Relaxed point defects in PoO2 (Pbca)

Each is one defect in a periodic cell, named by the atoms that it adds and removes. Nearby atoms may have rearranged, and its site needn't be the most stable one. Unless it was free, the lattice is the bulk crystal's, which may come from another functional.

Po in place of one O atom (O63Po33, charge +2), loosely relaxed in r2SCAN:
96
Lattice="0 -11.7288 0 0 -5.8644 10.833 -11.4173 -5.8644 0" pbc="T T T"
O -3.829 -9.625 0.397
O -9.322 -15.587 0.46
O -10.59 -12.628 0.472
O -4.866 -12.617 0.462
O -9.41 -9.721 0.482
O -10.623 -6.877 0.48
O -4.854 -6.778 0.514
O -3.676 -3.834 0.491
Po -11.254 -16.844 1.42
Po -8.6 -13.822 1.441
Po -3.08 -7.949 1.431
Po -2.978 -13.834 1.488
Po -5.54 -10.883 1.476
Po -11.236 -10.85 1.531
Po -8.73 -7.978 1.505
Po -5.571 -4.998 1.512
O -1.521 -9.271 2.105
O -7.005 -14.91 2.288
O -1.407 -12.04 2.338
O -7.096 -12.03 2.384
O -7.14 -9.093 2.379
O -7.116 -6.147 2.359
O -1.408 -6.138 2.419
O -1.393 -3.202 2.371
O -9.889 -12.006 2.941
O -4.241 -11.983 3.018
O -9.932 -17.89 3.054
O -9.794 -14.963 3.057
O -4.169 -14.969 3.124
O -10.008 -9.097 3.074
O -4.285 -9.065 3.05
O -4.281 -6.127 3.098
Po -0.152 -8.128 3.476
Po -8.402 -16.787 3.929
Po -5.799 -13.832 3.941
Po -0.182 -13.769 3.903
Po -8.323 -10.938 3.902
Po -2.705 -10.877 3.885
Po -5.874 -7.974 3.92
Po -2.751 -5.03 3.953
O -0.697 -9.671 4.831
O -6.474 -15.541 4.935
O -2.048 -12.615 4.892
O -6.519 -9.718 4.944
O -7.62 -12.685 4.969
O -7.718 -6.787 4.971
O -0.943 -3.615 5.041
O -2.086 -6.858 5.075
Po -11.315 -12.266 5.755
O -3.718 -10.853 5.843
O -10.594 -19.502 5.923
O -9.379 -16.703 5.885
O -3.762 -16.742 5.921
O -4.804 -13.765 5.909
O -9.36 -10.992 5.873
O -4.912 -7.903 5.91
Po -3.047 -12.569 6.839
Po -8.675 -18.428 6.904
Po -5.519 -15.548 6.907
Po -5.574 -9.63 6.911
Po -11.291 -21.147 6.958
Po -11.368 -15.692 6.951
Po -8.492 -12.704 7.009
Po -3.166 -6.752 7.029
O -1.311 -11.395 7.619
O -7.184 -8.56 7.697
O -7.123 -17.31 7.777
O -7.149 -14.38 7.757
O -1.481 -14.354 7.798
O -7.036 -11.521 7.784
O -1.472 -8.604 7.756
O -1.581 -5.627 7.92
O -10.012 -14.457 8.439
O -4.272 -14.427 8.445
O -10.061 -17.269 8.463
O -4.349 -17.282 8.513
O -4.231 -11.516 8.5
O -4.313 -8.538 8.521
O -10.017 -20.231 8.593
O -9.827 -11.525 8.603
Po -2.725 -15.526 9.347
Po -8.441 -9.707 9.347
Po -0.123 -6.751 9.3
Po -5.914 -18.461 9.385
Po -8.444 -15.532 9.364
Po -5.786 -12.618 9.405
Po -0.148 -12.56 9.425
Po -2.714 -9.66 9.373
O -7.695 -19.647 10.33
O -2.082 -13.745 10.346
O -6.616 -16.76 10.41
O -0.784 -16.753 10.353
O -7.746 -13.8 10.365
O -6.512 -10.88 10.376
O -0.853 -10.828 10.379
O -1.997 -7.93 10.356

Po in place of one O atom (O63Po33, charge +4), relaxed in r2SCAN:
96
Lattice="0 -11.7288 0 0 -5.8644 10.833 -11.4173 -5.8644 0" pbc="T T T"
O -10.614 -6.654 0.278
O -4.902 -12.56 0.4
O -9.243 -9.856 0.422
O -4.828 -6.73 0.415
O -9.32 -15.613 0.536
O -10.637 -12.784 0.541
O -3.637 -9.699 0.497
O -3.75 -3.846 0.457
Po -5.542 -5.012 1.416
Po -11.242 -16.728 1.485
Po -8.665 -13.873 1.507
Po -3.03 -13.853 1.524
Po -5.503 -10.88 1.516
Po -2.987 -7.977 1.527
Po -8.478 -7.84 1.535
Po -11.187 -11.167 1.756
O -7.182 -6.216 2.25
O -1.428 -12.017 2.28
O -7.091 -14.95 2.371
O -7.114 -11.955 2.351
O -1.408 -9.081 2.425
O -7.075 -9.018 2.418
O -1.502 -3.22 2.42
O -1.437 -6.224 2.452
O -9.972 -17.853 2.948
O -4.285 -11.972 2.967
O -4.308 -6.122 3.027
O -10.001 -14.994 3.135
O -4.274 -14.925 3.052
O -9.953 -9.111 3.088
O -4.293 -9.077 3.084
O -9.99 -12.096 3.215
Po -5.873 -13.828 3.92
Po -0.143 -13.835 3.858
Po -2.701 -10.9 3.878
Po -8.347 -10.793 3.919
Po -2.76 -5.031 3.948
Po -8.463 -16.734 3.96
Po -0.134 -8.016 4.041
Po -5.806 -7.891 3.974
O -2.065 -12.676 4.852
O -7.68 -12.582 4.933
O -2.118 -6.825 4.924
O -7.727 -6.741 4.934
O -0.836 -3.793 4.939
O -6.586 -15.51 4.969
O -0.82 -9.821 5.015
O -6.572 -9.659 4.952
O -3.806 -16.772 5.82
O -9.497 -16.748 5.846
O -3.731 -10.884 5.808
O -10.603 -19.547 5.865
O -4.827 -13.794 5.86
O -9.34 -10.803 5.854
O -4.882 -7.908 5.937
O -10.638 -13.79 6.026
Po -2.991 -12.592 6.804
Po -8.659 -12.526 6.799
Po -11.279 -9.541 6.837
Po -3.095 -6.771 6.832
Po -8.752 -18.447 6.889
Po -5.535 -15.503 6.874
Po -0.019 -9.762 6.92
Po -5.63 -9.714 6.894
O -1.343 -11.461 7.632
O -1.473 -5.44 7.55
O -7.103 -11.44 7.673
O -1.608 -8.623 7.674
O -7.207 -17.262 7.8
O -7.106 -14.4 7.793
O -1.413 -14.321 7.767
O -7.147 -8.549 7.782
O -4.307 -17.361 8.441
O -9.967 -11.426 8.389
O -4.249 -11.434 8.44
O -10.009 -20.201 8.545
O -9.942 -17.357 8.518
O -4.341 -14.328 8.491
O -4.372 -8.537 8.568
Po -0.297 -6.319 9.071
Po -5.818 -18.492 9.299
Po -8.123 -15.658 9.338
Po -2.743 -15.402 9.344
Po -0.074 -12.66 9.344
Po -5.824 -12.594 9.327
Po -2.863 -9.741 9.284
Po -8.397 -9.624 9.363
O -0.791 -16.445 10.236
O -6.552 -16.626 10.262
O -6.524 -10.811 10.308
O -7.725 -19.651 10.401
O -7.562 -13.843 10.425
O -2.059 -13.713 10.362
O -0.756 -10.83 10.351
O -1.918 -8.046 10.384
Po -11.181 -14.741 10.643

Po in place of one O atom (O63Po33, charge +6), loosely relaxed in r2SCAN:
96
Lattice="0 -11.7288 0 0 -5.8644 10.833 -11.4173 -5.8644 0" pbc="T T T"
O -9.338 -15.557 0.38
O -9.408 -9.689 0.41
O -3.785 -9.606 0.395
O -3.691 -3.805 0.389
O -4.968 -12.615 0.537
O -10.671 -6.898 0.618
O -4.929 -6.847 0.581
O -10.839 -12.765 0.792
Po -8.596 -13.813 1.364
Po -2.988 -13.773 1.448
Po -11.26 -16.776 1.532
Po -11.302 -10.757 1.473
Po -5.6 -10.843 1.515
Po -8.715 -7.998 1.458
Po -3.175 -7.898 1.471
Po -5.592 -4.97 1.515
O -1.364 -9.127 2.197
O -7.047 -14.91 2.258
O -7.095 -9.044 2.338
O -1.45 -3.184 2.342
O -7.113 -11.957 2.427
O -1.466 -11.956 2.384
O -7.131 -6.072 2.422
O -1.511 -5.959 2.377
O -9.875 -14.894 2.801
O -4.186 -14.921 3.037
O -9.946 -9.022 3.039
O -4.25 -9.03 3.026
O -4.24 -6.102 3.043
O -10.022 -17.809 3.132
O -9.983 -11.907 3.127
O -4.23 -11.928 3.113
Po -0.056 -7.803 3.181
Po -8.383 -16.764 3.935
Po -5.856 -13.782 3.909
Po -0.125 -13.795 3.931
Po -5.888 -7.913 3.888
Po -2.743 -4.873 3.884
Po -8.393 -10.857 3.975
Po -2.73 -10.89 3.952
O -6.535 -15.511 4.885
O -6.477 -9.669 4.917
O -0.811 -3.79 4.944
O -7.619 -12.625 4.96
O -1.9 -12.505 5.03
O -7.682 -6.757 4.95
O -1.875 -6.775 5.017
O -11.346 -14.707 5.091
O -3.828 -16.749 5.85
O -10.569 -19.601 5.895
O -4.852 -13.779 5.863
O -3.675 -10.851 5.923
O -4.926 -7.863 5.902
O -9.324 -16.79 5.952
O -9.312 -10.889 5.957
Po -0.351 -7.14 6.331
Po -5.551 -15.51 6.833
Po -8.602 -18.624 6.926
Po -8.486 -12.61 6.944
Po -3.021 -12.606 6.937
Po -5.564 -9.67 6.865
Po -11.237 -9.569 6.915
Po -11.098 -16.16 6.965
Po -3.413 -6.719 7.016
O -1.387 -8.521 7.378
O -6.984 -11.537 7.737
O -7.13 -8.558 7.686
O -1.378 -5.778 7.7
O -7.141 -14.396 7.764
O -1.396 -14.403 7.808
O -7.187 -17.382 7.876
O -10.105 -14.665 7.973
O -1.431 -11.604 7.961
O -10.101 -17.436 8.403
O -4.272 -14.44 8.417
O -9.964 -20.334 8.458
O -4.342 -17.306 8.518
O -4.275 -8.513 8.454
O -9.82 -11.632 8.629
O -4.19 -11.463 8.609
Po -8.32 -15.586 9.302
Po -2.762 -15.518 9.343
Po -8.455 -9.79 9.315
Po -5.967 -18.512 9.429
Po -5.801 -12.635 9.425
Po -2.77 -9.699 9.361
Po -0.303 -12.73 9.507
Po -0.119 -6.774 9.55
O -7.734 -19.647 10.224
O -7.731 -13.82 10.288
O -2.157 -13.709 10.275
O -1.98 -7.902 10.327
O -0.81 -16.778 10.372
O -6.683 -16.729 10.396
O -6.549 -10.937 10.4
O -0.875 -10.897 10.409

Po in place of one O atom (O63Po33, charge -2), loosely relaxed in r2SCAN:
96
Lattice="0 -11.7288 0 0 -5.8644 10.833 -11.4173 -5.8644 0" pbc="T T T"
O -10.32 -12.332 0.304
O -3.916 -9.612 0.372
O -9.385 -15.57 0.456
O -4.893 -12.62 0.479
O -9.371 -9.643 0.515
O -10.627 -6.869 0.453
O -4.803 -6.715 0.461
O -3.649 -3.855 0.578
Po -11.295 -16.866 1.428
Po -3.176 -7.984 1.391
Po -8.792 -13.818 1.511
Po -3.017 -13.833 1.52
Po -5.562 -10.894 1.526
Po -11.096 -10.712 1.46
Po -8.682 -7.871 1.529
Po -5.574 -4.956 1.527
O -1.577 -9.349 2.029
O -7.034 -14.904 2.327
O -7.101 -6.19 2.264
O -1.392 -12.079 2.371
O -7.18 -9.043 2.445
O -1.32 -6.144 2.352
O -1.411 -3.162 2.399
O -7.161 -11.944 2.468
O -9.932 -17.916 3.042
O -4.326 -12.016 3.016
O -9.93 -11.835 2.956
O -10.029 -9.024 3.031
O -4.327 -9.048 3.025
Po -0.13 -7.969 2.991
O -4.26 -14.884 3.119
O -4.334 -6.069 3.058
O -9.667 -15.08 3.292
Po -8.444 -16.731 3.931
Po -5.876 -13.788 3.922
Po -0.2 -13.815 3.949
Po -2.716 -5.074 3.928
Po -2.665 -10.934 3.971
Po -8.315 -10.799 4.012
Po -5.873 -7.917 3.967
O -2.193 -12.806 4.835
O -0.841 -10.247 4.944
O -6.432 -9.707 4.942
O -2.347 -6.84 4.88
O -6.551 -15.503 4.972
O -7.683 -12.531 5.026
O -7.737 -6.912 4.966
O -0.793 -3.844 4.965
O -9.385 -16.774 5.845
Po -11.132 -12.938 5.826
O -3.69 -16.632 5.918
O -4.907 -13.731 5.938
O -3.669 -10.922 5.89
O -4.924 -7.791 5.948
O -10.627 -19.627 5.954
O -9.066 -10.551 6.141
Po -0.015 -9.877 6.772
Po -8.663 -18.513 6.876
Po -5.566 -15.523 6.91
Po -3.05 -12.68 6.881
Po -11.203 -9.649 6.928
Po -3.13 -6.701 6.912
Po -8.613 -12.473 7.031
Po -5.529 -9.633 6.975
O -7.144 -17.342 7.745
O -1.372 -11.552 7.702
O -7.115 -8.505 7.749
O -1.424 -14.475 7.794
O -7.121 -14.417 7.828
O -1.585 -8.751 7.762
O -6.854 -11.297 7.854
O -1.57 -5.561 7.914
O -10 -17.338 8.4
O -4.241 -14.43 8.41
O -10.006 -20.282 8.523
O -4.357 -17.316 8.466
O -4.19 -11.558 8.473
O -9.955 -14.334 8.561
O -4.328 -8.562 8.582
O -9.913 -11.413 8.672
Po -8.43 -15.464 9.341
Po -2.67 -15.537 9.297
Po -0.09 -12.515 9.348
Po -0.137 -6.786 9.264
Po -5.92 -18.44 9.373
Po -5.816 -12.561 9.357
Po -2.681 -9.694 9.373
Po -8.407 -9.641 9.364
O -2.088 -13.769 10.342
O -0.775 -10.764 10.288
O -7.771 -19.61 10.36
O -0.854 -16.805 10.388
O -6.602 -16.748 10.402
O -7.681 -13.785 10.406
O -6.509 -10.854 10.403
O -1.993 -7.964 10.364

Po in place of one O atom (O63Po33, charge -4), loosely relaxed in r2SCAN:
96
Lattice="0 -11.7288 0 0 -5.8644 10.833 -11.4173 -5.8644 0" pbc="T T T"
O -3.818 -9.974 0.34
O -4.662 -6.407 0.271
O -9.435 -15.513 0.421
O -10.373 -12.36 0.353
O -10.547 -6.928 0.384
O -4.986 -12.706 0.505
O -9.253 -9.665 0.537
O -3.627 -3.823 0.579
Po -11.32 -16.884 1.445
Po -3.413 -8.001 1.445
Po -2.989 -13.785 1.513
Po -5.535 -10.93 1.477
Po -11.011 -10.657 1.509
Po -8.634 -7.856 1.517
Po -5.493 -4.886 1.483
Po -8.835 -13.854 1.61
O -1.632 -9.864 2.028
O -7.064 -6.135 2.245
O -7.084 -14.82 2.374
O -1.24 -12.321 2.358
O -7.117 -11.961 2.479
O -7.127 -9.003 2.471
O -1.489 -3.168 2.484
O -1.215 -5.756 2.655
Po -0.816 -7.948 2.756
O -9.829 -11.786 2.877
O -4.18 -6.052 2.87
O -4.265 -12.036 2.958
O -10.055 -9.032 2.993
O -9.896 -17.975 3.1
O -9.732 -15.164 3.086
O -4.303 -14.842 3.052
O -4.181 -9.164 3.317
Po -8.443 -16.709 3.87
Po -5.884 -13.753 3.936
Po -0.212 -13.757 3.957
Po -2.677 -10.906 3.951
Po -8.288 -10.77 3.977
Po -2.664 -4.881 3.963
Po -5.845 -7.913 4.055
O -6.516 -15.501 4.945
O -2.21 -12.902 4.852
O -7.66 -12.508 5
O -0.809 -10.424 4.995
O -6.457 -9.659 4.995
O -7.66 -6.912 4.962
O -2.357 -6.647 4.967
O -0.821 -3.838 4.997
Po -11.049 -13.128 5.543
O -9.362 -16.77 5.832
O -3.681 -10.955 5.872
O -10.603 -19.629 5.961
O -4.913 -13.737 5.968
O -4.953 -7.72 5.998
O -3.705 -16.516 6.071
O -9.137 -10.591 6.055
Po -0.003 -9.885 6.761
Po -8.679 -18.513 6.86
Po -5.557 -15.515 6.933
Po -3.007 -12.706 6.861
Po -11.247 -9.635 6.947
Po -3.099 -6.617 6.947
Po -8.665 -12.473 6.985
Po -5.498 -9.622 7.018
O -1.403 -11.553 7.734
O -1.596 -8.761 7.73
O -7.182 -17.34 7.777
O -7.172 -14.375 7.815
O -1.41 -14.421 7.76
O -6.856 -11.248 7.775
O -7.11 -8.492 7.769
O -1.484 -5.57 7.831
O -10.01 -17.382 8.426
O -4.219 -11.495 8.404
O -10.018 -20.244 8.529
O -4.368 -17.314 8.532
O -4.326 -14.44 8.492
O -9.941 -14.326 8.579
O -9.933 -11.421 8.63
O -4.355 -8.567 8.644
Po -8.381 -15.448 9.333
Po -5.825 -12.462 9.297
Po -0.086 -6.821 9.284
Po -5.947 -18.484 9.369
Po -2.741 -15.572 9.364
Po -0.112 -12.533 9.389
Po -2.65 -9.714 9.375
Po -8.417 -9.602 9.386
O -0.794 -10.764 10.278
O -7.747 -19.618 10.402
O -0.852 -16.866 10.384
O -6.617 -16.769 10.409
O -7.611 -13.791 10.429
O -2.213 -13.831 10.37
O -6.564 -10.774 10.37
O -1.946 -7.991 10.365

Po in place of one O atom (O63Po33, charge +3, atomic moments summing to 0.7 μB), loosely relaxed in r2SCAN:
96
Lattice="0 -11.7288 0 0 -5.8644 10.833 -11.4173 -5.8644 0" pbc="T T T"
O -3.771 -9.64 0.417
O -9.327 -15.588 0.461
O -10.572 -12.619 0.5
O -4.871 -12.628 0.47
O -9.401 -9.71 0.477
O -10.591 -6.877 0.486
O -4.859 -6.781 0.52
O -3.692 -3.835 0.493
Po -11.237 -16.839 1.408
Po -8.639 -13.827 1.45
Po -3.108 -7.906 1.432
Po -2.986 -13.825 1.475
Po -5.558 -10.889 1.477
Po -8.735 -7.975 1.509
Po -5.578 -4.981 1.504
Po -11.253 -10.857 1.562
O -1.433 -9.177 2.13
O -7.047 -14.917 2.318
O -1.425 -12.02 2.315
O -7.124 -12.022 2.358
O -7.119 -9.085 2.371
O -7.107 -6.133 2.379
O -1.414 -6.138 2.414
O -1.398 -3.199 2.364
O -9.926 -17.873 3.033
O -9.903 -14.969 3.013
O -4.28 -11.993 3.04
O -4.27 -9.036 3.033
O -4.185 -14.984 3.125
O -9.967 -12 3.066
O -9.995 -9.069 3.073
O -4.263 -6.117 3.067
Po -0.236 -8.185 3.558
Po -8.394 -16.774 3.917
Po -5.815 -13.829 3.941
Po -0.19 -13.739 3.879
Po -8.337 -10.922 3.909
Po -2.73 -10.904 3.896
Po -5.884 -7.97 3.905
Po -2.772 -4.982 3.936
O -6.481 -15.545 4.948
O -2.069 -12.63 4.881
O -6.522 -9.707 4.938
O -0.725 -9.736 4.864
O -7.605 -12.672 4.953
O -7.715 -6.77 4.956
O -2.016 -6.833 5.041
O -0.919 -3.575 5.026
Po -11.367 -12.126 5.803
O -3.718 -10.865 5.845
O -10.606 -19.4 5.913
O -3.761 -16.776 5.902
O -9.339 -16.679 5.9
O -4.808 -13.773 5.913
O -9.32 -10.961 5.883
O -4.917 -7.909 5.91
Po -8.659 -18.405 6.892
Po -5.523 -15.556 6.901
Po -3.066 -12.592 6.851
Po -5.573 -9.65 6.902
Po -11.247 -21.055 6.954
Po -11.359 -15.773 7.002
Po -8.485 -12.712 6.977
Po -3.194 -6.798 7.007
O -1.322 -11.432 7.662
O -7.169 -8.581 7.735
O -7.093 -17.314 7.779
O -7.129 -14.381 7.753
O -1.473 -14.346 7.803
O -7.048 -11.539 7.784
O -1.431 -8.645 7.789
O -1.465 -5.742 7.8
O -10.089 -17.261 8.444
O -10.009 -14.472 8.408
O -4.292 -17.344 8.501
O -4.267 -14.442 8.467
O -9.884 -11.565 8.511
O -4.243 -11.528 8.483
O -4.293 -8.548 8.492
O -9.989 -20.194 8.603
Po -8.419 -9.697 9.346
Po -0.11 -6.798 9.322
Po -5.901 -18.477 9.387
Po -8.433 -15.524 9.368
Po -2.714 -15.518 9.366
Po -5.802 -12.634 9.399
Po -2.718 -9.68 9.381
Po -0.153 -12.57 9.456
O -7.687 -19.672 10.349
O -0.777 -16.773 10.325
O -7.751 -13.786 10.344
O -2.085 -13.745 10.335
O -6.586 -16.754 10.39
O -6.516 -10.884 10.365
O -0.861 -10.84 10.407
O -2.022 -7.936 10.36

Po in place of one O atom (O63Po33, charge +1, atomic moments summing to 0.7 μB), loosely relaxed in r2SCAN:
96
Lattice="0 -11.7288 0 0 -5.8644 10.833 -11.4173 -5.8644 0" pbc="T T T"
O -9.347 -15.545 0.449
O -3.851 -9.617 0.375
O -10.617 -12.638 0.515
O -4.879 -12.63 0.478
O -9.372 -9.719 0.473
O -10.648 -6.888 0.5
O -4.856 -6.761 0.522
O -3.683 -3.83 0.527
Po -3.11 -7.964 1.39
Po -11.266 -16.843 1.465
Po -8.642 -13.78 1.455
Po -2.997 -13.828 1.491
Po -5.561 -10.897 1.49
Po -11.223 -10.849 1.526
Po -8.715 -7.965 1.475
Po -5.564 -4.959 1.525
O -1.51 -9.279 2.06
O -7.049 -14.89 2.277
O -7.142 -11.989 2.39
O -1.396 -12.044 2.377
O -7.116 -9.049 2.35
O -7.133 -6.117 2.367
O -1.422 -6.095 2.374
O -1.404 -3.186 2.383
O -9.878 -14.942 3.01
O -9.971 -11.951 3.028
O -4.275 -9.035 3.032
O -9.957 -17.898 3.073
O -4.244 -14.908 3.085
O -4.276 -12.015 3.054
O -9.966 -9.062 3.06
O -4.3 -6.093 3.067
Po -0.229 -8.1 3.445
Po -8.408 -16.785 3.93
Po -5.822 -13.799 3.915
Po -0.165 -13.823 3.92
Po -2.688 -10.908 3.918
Po -5.856 -7.941 3.893
Po -2.714 -5.054 3.935
Po -8.363 -10.841 3.971
O -0.749 -9.75 4.739
O -6.504 -15.547 4.901
O -2.023 -12.644 4.92
O -6.474 -9.696 4.902
O -2.164 -6.847 4.913
O -7.68 -12.595 4.996
O -7.727 -6.771 4.958
O -0.78 -3.823 4.966
O -10.606 -19.587 5.94
O -9.384 -16.711 5.9
O -3.727 -16.713 5.916
O -4.85 -13.768 5.88
O -3.645 -10.856 5.89
O -4.91 -7.851 5.902
Po -11.238 -12.737 5.988
O -9.089 -10.645 6.046
Po -8.693 -18.452 6.915
Po -11.339 -15.637 6.903
Po -5.557 -15.522 6.869
Po -3.017 -12.598 6.887
Po -11.212 -9.572 6.927
Po -5.545 -9.598 6.911
Po -8.473 -12.517 7.005
Po -3.17 -6.724 6.986
O -7.16 -14.37 7.721
O -1.373 -11.488 7.732
O -7.124 -8.518 7.727
O -7.143 -17.333 7.791
O -1.433 -14.442 7.767
O -6.933 -11.446 7.811
O -1.529 -8.703 7.801
O -1.573 -5.615 7.931
O -10.046 -14.512 8.445
O -4.273 -14.445 8.407
O -10.001 -20.275 8.536
O -10.011 -17.333 8.485
O -4.34 -17.332 8.468
O -4.222 -11.535 8.505
O -4.291 -8.545 8.5
O -9.846 -11.477 8.67
Po -8.438 -15.525 9.327
Po -2.705 -15.532 9.293
Po -5.923 -18.468 9.377
Po -5.783 -12.613 9.412
Po -0.158 -12.578 9.392
Po -8.44 -9.683 9.365
Po -2.694 -9.701 9.364
Po -0.158 -6.753 9.36
O -7.739 -19.594 10.33
O -7.767 -13.769 10.323
O -2.108 -13.736 10.292
O -6.587 -16.75 10.4
O -0.837 -16.78 10.398
O -6.502 -10.882 10.386
O -0.822 -10.839 10.358
O -1.988 -7.952 10.359

Po in place of one O atom (O63Po33, charge +5, atomic moments summing to 0.7 μB), loosely relaxed in r2SCAN:
96
Lattice="0 -11.7288 0 0 -5.8644 10.833 -11.4173 -5.8644 0" pbc="T T T"
O -4.876 -12.56 0.404
O -10.686 -6.762 0.386
O -4.85 -6.739 0.436
O -3.777 -3.812 0.439
O -9.309 -15.63 0.533
O -10.613 -12.783 0.535
O -9.368 -9.717 0.456
O -3.636 -9.704 0.484
Po -5.567 -5.019 1.442
Po -11.254 -16.717 1.521
Po -8.655 -13.892 1.506
Po -3.039 -13.838 1.493
Po -5.492 -10.872 1.528
Po -2.99 -7.98 1.515
Po -8.513 -7.854 1.542
Po -11.178 -11.195 1.765
O -1.339 -3.173 2.215
O -1.443 -11.976 2.326
O -7.154 -6.194 2.322
O -7.071 -14.956 2.368
O -7.109 -11.949 2.36
O -1.404 -9.096 2.41
O -7.091 -9.033 2.405
O -1.425 -6.249 2.443
O -9.984 -17.837 2.983
O -4.295 -11.966 2.983
O -4.309 -9.075 3.049
O -4.301 -6.131 3.044
O -10.018 -15.009 3.105
O -4.215 -14.923 3.07
O -9.915 -9.035 3.072
O -9.989 -12.114 3.23
Po -0.119 -13.796 3.83
Po -5.842 -13.83 3.92
Po -2.709 -10.891 3.895
Po -8.311 -10.797 3.92
Po -5.82 -7.883 3.949
Po -2.754 -5.057 3.945
Po -8.44 -16.731 3.971
Po -0.13 -8.015 4.034
O -2.075 -12.665 4.87
O -7.646 -12.571 4.938
O -6.572 -9.665 4.937
O -2.12 -6.838 4.914
O -0.812 -3.78 4.888
O -6.56 -15.523 4.959
O -0.827 -9.83 5.01
O -7.714 -6.732 4.959
O -10.586 -19.526 5.846
O -3.782 -16.785 5.814
O -3.737 -10.872 5.841
O -9.48 -16.739 5.863
O -4.827 -13.799 5.867
O -9.325 -10.793 5.86
O -4.879 -7.916 5.92
O -10.627 -13.803 6.013
Po -2.986 -12.589 6.807
Po -8.654 -12.511 6.789
Po -11.279 -9.519 6.798
Po -3.111 -6.807 6.825
Po -8.751 -18.442 6.892
Po -5.514 -15.525 6.864
Po -0.016 -9.781 6.899
Po -5.634 -9.724 6.886
O -1.463 -5.447 7.545
O -1.351 -11.458 7.644
O -1.406 -14.313 7.745
O -7.104 -11.449 7.693
O -1.557 -8.623 7.723
O -7.198 -17.263 7.826
O -7.114 -14.447 7.8
O -7.143 -8.539 7.784
O -4.308 -17.388 8.413
O -9.958 -11.428 8.406
O -9.963 -17.345 8.523
O -4.356 -14.346 8.495
O -4.264 -11.42 8.478
O -4.371 -8.546 8.533
O -10.042 -20.184 8.555
Po -0.306 -6.301 9.052
Po -5.815 -18.514 9.304
Po -8.098 -15.661 9.308
Po -2.756 -15.392 9.342
Po -0.066 -12.672 9.339
Po -2.898 -9.772 9.277
Po -5.84 -12.603 9.353
Po -8.398 -9.628 9.363
O -0.77 -16.447 10.229
O -6.573 -16.646 10.28
O -2.069 -13.711 10.346
O -6.575 -10.841 10.341
O -7.717 -19.659 10.4
O -7.56 -13.872 10.419
O -0.78 -10.807 10.402
O -1.966 -8.003 10.372
Po -11.297 -14.719 10.603

Po in place of one O atom (O63Po33, charge -1, atomic moments summing to 0.6 μB), loosely relaxed in r2SCAN:
96
Lattice="0 -11.7288 0 0 -5.8644 10.833 -11.4173 -5.8644 0" pbc="T T T"
O -10.453 -12.458 0.4
O -3.862 -9.644 0.402
O -9.36 -15.547 0.456
O -4.866 -12.615 0.462
O -9.371 -9.673 0.507
O -10.626 -6.851 0.471
O -4.824 -6.733 0.472
O -3.661 -3.84 0.577
Po -3.149 -7.993 1.409
Po -11.279 -16.843 1.455
Po -8.622 -13.815 1.473
Po -3.012 -13.818 1.512
Po -5.553 -10.899 1.509
Po -11.142 -10.725 1.461
Po -8.688 -7.899 1.518
Po -5.564 -4.969 1.508
O -1.552 -9.289 2.141
O -7.008 -14.877 2.273
O -7.131 -6.15 2.302
O -1.386 -12.05 2.381
O -7.17 -11.97 2.408
O -7.16 -9.036 2.422
O -1.37 -6.093 2.373
O -1.397 -3.156 2.383
O -4.33 -12.02 3.027
O -9.973 -11.857 2.997
O -10.007 -9.03 3.049
O -4.326 -9.04 3.029
O -4.345 -6.064 3.043
O -9.949 -17.896 3.052
O -9.727 -15.026 3.149
O -4.251 -14.879 3.115
Po -0.099 -7.896 3.101
Po -8.438 -16.75 3.934
Po -5.826 -13.772 3.942
Po -0.197 -13.818 3.946
Po -5.868 -7.918 3.946
Po -2.733 -5.06 3.919
Po -2.654 -10.92 3.977
Po -8.331 -10.798 4.002
O -2.367 -6.848 4.836
O -6.529 -15.516 4.94
O -2.165 -12.782 4.854
O -0.848 -10.168 4.938
O -6.461 -9.695 4.931
O -7.753 -6.848 4.946
O -7.676 -12.535 5.005
O -0.79 -3.843 4.961
O -9.401 -16.757 5.859
O -3.699 -16.645 5.924
O -4.9 -13.736 5.925
Po -11.18 -12.958 5.879
O -3.672 -10.913 5.9
O -4.931 -7.812 5.946
O -10.629 -19.615 5.958
O -9.07 -10.57 6.096
Po -0.026 -9.894 6.801
Po -8.68 -18.492 6.893
Po -5.569 -15.538 6.904
Po -3.049 -12.666 6.888
Po -11.211 -9.641 6.92
Po -3.119 -6.707 6.895
Po -8.576 -12.488 7
Po -5.539 -9.628 6.966
O -7.136 -17.338 7.737
O -1.385 -11.548 7.71
O -7.13 -8.517 7.75
O -1.423 -14.479 7.791
O -7.134 -14.405 7.795
O -6.895 -11.341 7.839
O -1.577 -8.754 7.787
O -1.558 -5.573 7.917
O -4.34 -17.324 8.449
O -4.252 -14.442 8.411
O -10.002 -20.284 8.527
O -9.98 -17.36 8.454
O -4.209 -11.558 8.476
O -9.978 -14.353 8.552
O -9.905 -11.427 8.645
O -4.32 -8.566 8.556
Po -2.669 -15.553 9.292
Po -8.442 -15.465 9.327
Po -0.145 -6.775 9.309
Po -5.898 -18.436 9.357
Po -5.814 -12.585 9.362
Po -0.104 -12.554 9.374
Po -8.421 -9.673 9.355
Po -2.688 -9.7 9.37
O -2.067 -13.789 10.349
O -0.782 -10.785 10.303
O -7.709 -19.628 10.362
O -0.85 -16.788 10.401
O -6.577 -16.743 10.385
O -7.7 -13.781 10.394
O -6.517 -10.873 10.386
O -1.993 -7.962 10.366
